Relaxed surfaces of Fe5SiB2 (I4/mcm)

Miller indices refer to the conventional cell with roughly a = 5.5 Å, c = 10.3 Å. A slab's termination, or an adsorbate's site, needn't be the most stable one. Unless it was free, the lattice is the bulk crystal's, which may come from another functional.

A (001) slab (8 B, 20 Fe and 4 Si atoms, net moment 38.4 μB), relaxed in RPBE with the first 18 atoms held:
32
Lattice="5.5573 0 0 0 5.5573 0 0 0 23.3492" pbc="T T F"
Si 0 0 5.844
Si 2.779 2.779 5.844
Fe 3.767 0.988 7.036
Fe 0.988 1.79 7.036
Fe 4.569 3.767 7.036
Fe 1.79 4.569 7.036
Fe 0 0 8.419
B 2.122 0.657 8.419
B 4.901 2.122 8.419
Fe 2.779 2.779 8.419
B 0.657 3.435 8.419
B 3.435 4.901 8.419
Fe 3.723 0.945 9.831
Fe 0.945 1.834 9.831
Fe 4.613 3.723 9.831
Fe 1.834 4.613 9.831
Si 0 0 11.018
Si 2.779 2.779 11.018
Fe 1.852 0.927 12.17
Fe 4.631 1.852 12.17
Fe 0.927 3.705 12.17
Fe 3.705 4.631 12.17
Fe 0 0 13.637
B 3.438 0.66 13.63
B 0.66 2.119 13.63
Fe 2.779 2.779 13.637
B 4.898 3.438 13.63
B 2.119 4.898 13.63
Fe 1.814 0.964 14.949
Fe 4.593 1.814 14.949
Fe 0.964 3.743 14.949
Fe 3.743 4.593 14.949

A (001) slab (8 B, 20 Fe and 4 Si atoms, net moment 38.5 μB), relaxed in RPBE with the first 20 atoms held:
32
Lattice="5.5573 0 0 0 5.5573 0 0 0 23.3492" pbc="T T F"
Fe 1.815 0.964 5.871
Fe 4.593 1.815 5.871
Fe 0.964 3.743 5.871
Fe 3.743 4.593 5.871
Fe 0 0 7.183
B 3.436 0.657 7.198
B 0.657 2.122 7.198
Fe 2.779 2.779 7.183
B 4.9 3.436 7.198
B 2.122 4.9 7.198
Fe 1.834 0.945 8.645
Fe 4.613 1.834 8.645
Fe 0.945 3.723 8.645
Fe 3.723 4.613 8.645
Si 0 0 9.831
Si 2.779 2.779 9.831
Fe 3.723 0.945 11.018
Fe 0.945 1.834 11.018
Fe 4.613 3.723 11.018
Fe 1.834 4.613 11.018
Fe 0 0 12.418
Fe 2.779 2.779 12.418
B 2.135 0.644 12.478
B 4.913 2.135 12.478
B 0.644 3.423 12.478
B 3.423 4.913 12.478
Fe 3.779 1.001 13.828
Fe 1.001 1.778 13.828
Fe 4.557 3.779 13.828
Fe 1.778 4.557 13.828
Si 0 0 15.02
Si 2.779 2.779 15.02

A (001) slab with H added as an adsorbate (8 B, 20 Fe, 1 H and 4 Si atoms, net moment 38.4 μB), relaxed in RPBE with the first 18 atoms held:
33
Lattice="5.5573 0 0 0 5.5573 0 0 0 23.3492" pbc="T T F"
Si 0 0 5.844
Si 2.779 2.779 5.844
Fe 3.767 0.988 7.036
Fe 0.988 1.79 7.036
Fe 4.569 3.767 7.036
Fe 1.79 4.569 7.036
Fe 0 0 8.419
B 2.122 0.657 8.419
B 4.901 2.122 8.419
Fe 2.779 2.779 8.419
B 0.657 3.435 8.419
B 3.435 4.901 8.419
Fe 3.723 0.945 9.831
Fe 0.945 1.834 9.831
Fe 4.613 3.723 9.831
Fe 1.834 4.613 9.831
Si 0 0 11.018
Si 2.779 2.779 11.018
Fe 1.854 0.923 12.181
Fe 4.615 1.836 12.18
Fe 0.942 3.72 12.18
Fe 3.694 4.642 12.174
B 0.663 2.114 13.529
Fe 2.793 2.782 13.638
B 4.893 3.442 13.61
Fe 5.553 5.542 13.638
B 3.425 0.665 13.669
B 2.113 4.911 13.669
Fe 1.764 1.013 14.974
Fe 4.647 1.826 14.966
Fe 0.952 3.689 14.965
Fe 3.745 4.591 14.957
H 0.581 2.198 15.935

A (001) slab with H added as an adsorbate (8 B, 20 Fe, 1 H and 4 Si atoms, net moment 38.5 μB), relaxed in RPBE with the first 20 atoms held:
33
Lattice="5.5573 0 0 0 5.5573 0 0 0 23.3492" pbc="T T F"
Fe 1.815 0.964 5.871
Fe 4.593 1.815 5.871
Fe 0.964 3.743 5.871
Fe 3.743 4.593 5.871
Fe 0 0 7.183
B 3.436 0.657 7.198
B 0.657 2.122 7.198
Fe 2.779 2.779 7.183
B 4.9 3.436 7.198
B 2.122 4.9 7.198
Fe 1.834 0.945 8.645
Fe 4.613 1.834 8.645
Fe 0.945 3.723 8.645
Fe 3.723 4.613 8.645
Si 0 0 9.831
Si 2.779 2.779 9.831
Fe 3.723 0.945 11.018
Fe 0.945 1.834 11.018
Fe 4.613 3.723 11.018
Fe 1.834 4.613 11.018
Fe 0 0 12.387
Fe 2.779 2.779 12.407
B 2.137 0.646 12.471
B 4.911 2.137 12.47
B 0.646 3.42 12.471
B 3.42 4.911 12.471
Fe 3.798 0.99 13.819
Fe 0.99 1.76 13.819
Fe 4.568 3.797 13.819
Fe 1.76 4.568 13.819
Si 2.779 2.778 14.997
Si 0 0 15.12
H 0.002 0 16.628
